Relaxed point defects in YSc3Se6 (R3)

Each is one defect in a periodic cell, named by the atoms that it adds and removes. Nearby atoms may have rearranged, and its site needn't be the most stable one. Unless it was free, the lattice is the bulk crystal's, which may come from another functional.

One Se vacancy (Sc21Se41Y7), relaxed in r2SCAN+rVV10:
69
Lattice="3.4164 9.8623 -6.2056 -6.8328 7.8898 6.2056 6.8328 19.7246 6.2056" pbc="T T T"
Sc 3.416 9.884 -3.298
Se 2.265 8.012 -1.64
Se 2.36 11.762 -1.606
Se -1.092 13.92 -1.604
Se 2.159 15.767 -1.584
Se 5.783 17.673 -1.613
Se 5.576 21.647 -1.628
Sc -0.009 7.909 -0.222
Sc 3.414 13.819 -0.236
Sc 0.002 19.738 -0.23
Sc 6.821 19.723 -0.236
Y 0.011 3.961 0.283
Y 3.406 9.852 0.278
Y -0.047 15.794 0.304
Y 3.439 21.712 0.286
Y 6.967 27.454 0.385
Se 1.164 6.174 1.543
Se -2.073 7.748 1.54
Se 0.912 9.768 1.545
Se 1.323 13.683 1.539
Se -2.597 15.659 1.517
Se 4.343 15.663 1.549
Se 4.643 23.946 1.509
Se 4.388 27.514 1.54
Se 7.97 29.807 1.546
Se -2.353 12.08 1.558
Se 1.157 17.991 1.552
Se -2.06 19.615 1.555
Se 4.751 19.589 1.551
Se 0.952 21.579 1.561
Sc -3.408 5.911 2.926
Sc -0.045 11.851 2.918
Sc 6.848 23.636 2.948
Sc 0.014 23.668 2.92
Sc 3.414 29.577 2.915
Sc 3.42 17.745 2.957
Sc -0.001 7.893 3.316
Sc -3.413 13.838 3.321
Sc 3.403 13.789 3.293
Sc 0.038 19.715 3.332
Sc 6.827 19.71 3.311
Sc 3.443 25.645 3.299
Sc 6.837 31.56 3.304
Se 5.832 25.59 4.544
Se -4.473 7.823 4.597
Se -1.11 9.979 4.606
Se -4.664 11.824 4.577
Se -1.06 13.741 4.6
Se 2.347 15.861 4.639
Se -1.251 17.71 4.589
Se 5.59 17.697 4.61
Se -1.106 21.807 4.597
Se 5.73 21.81 4.604
Se 2.189 23.631 4.594
Se 2.302 27.711 4.588
Se 5.576 29.566 4.603
Se 2.321 31.465 4.62
Se 2.366 19.546 4.703
Sc 3.444 33.491 5.934
Sc 0.014 15.804 5.968
Sc 3.406 21.663 5.971
Y 0.004 23.672 6.49
Y 3.404 29.569 6.488
Se -2.052 15.647 7.743
Se -2.266 19.955 7.736
Se 4.343 23.552 7.74
Se 1.157 25.889 7.749
Se 0.913 29.482 7.74
Se 1.336 21.571 7.76
